Relaxed structures: KNbH3

In strained KNbH3, one Nb atom in 7 was replaced by Ti or Mn. All runs used one cell of 35 atoms, in which the atoms and the lattice normal to the strained plane relaxed.

KNbH3 (R-3m), under -1% of biaxial strain in the (111) plane (on the ordered crystal's own axes), relaxed in PBE (VASP):
{"group": "R-3m", "cell": {"a": 5.578, "c": 6.934}, "sites": [["H", "9e", 0, 0.5, 0], ["K", "3a", 0, 0, 0], ["Nb", "3b", 0, 0, 0.5]]}

KNbH3 (R-3m), under -1% of biaxial strain in the (111) plane (on the ordered crystal's own axes), relaxed in r2SCAN (VASP):
{"group": "R-3m", "cell": {"a": 5.578, "c": 6.883}, "sites": [["H", "9e", 0, 0.5, 0], ["K", "3a", 0, 0, 0], ["Nb", "3b", 0, 0, 0.5]]}

Ti substituting for Nb in KNbH3 (R-3m), under -1% of biaxial strain in the (111) plane (on the ordered crystal's own axes), 1 in 7, relaxed in PBE (VASP):
{"group": "R-3", "cell": {"a": 14.757, "c": 6.927}, "sites": [["H", "9e", 0, 0.5, 0], ["H", "18f", 0.0235, 0.1185, 0.3329], ["H", "18f", 0.0238, 0.6197, 0.3358], ["H", "18f", 0.072, 0.857, 0.9997], ["K", "3a", 0, 0, 0], ["K", "18f", 0.0469, 0.2362, 0.6646], ["Nb", "18f", 0.0475, 0.2391, 0.1631], ["Ti", "3b", 0, 0, 0.5]]}

Ti substituting for Nb in KNbH3 (R-3m), under -1% of biaxial strain in the (111) plane (on the ordered crystal's own axes), 1 in 7, relaxed in r2SCAN (VASP):
{"group": "R-3", "cell": {"a": 14.757, "c": 6.875}, "sites": [["H", "9e", 0, 0.5, 0], ["H", "18f", 0.0233, 0.1181, 0.3335], ["H", "18f", 0.0237, 0.6195, 0.3365], ["H", "18f", 0.0722, 0.8573, 0.9998], ["K", "3a", 0, 0, 0], ["K", "18f", 0.0468, 0.2362, 0.6633], ["Nb", "18f", 0.0469, 0.2386, 0.1617], ["Ti", "3b", 0, 0, 0.5]]}
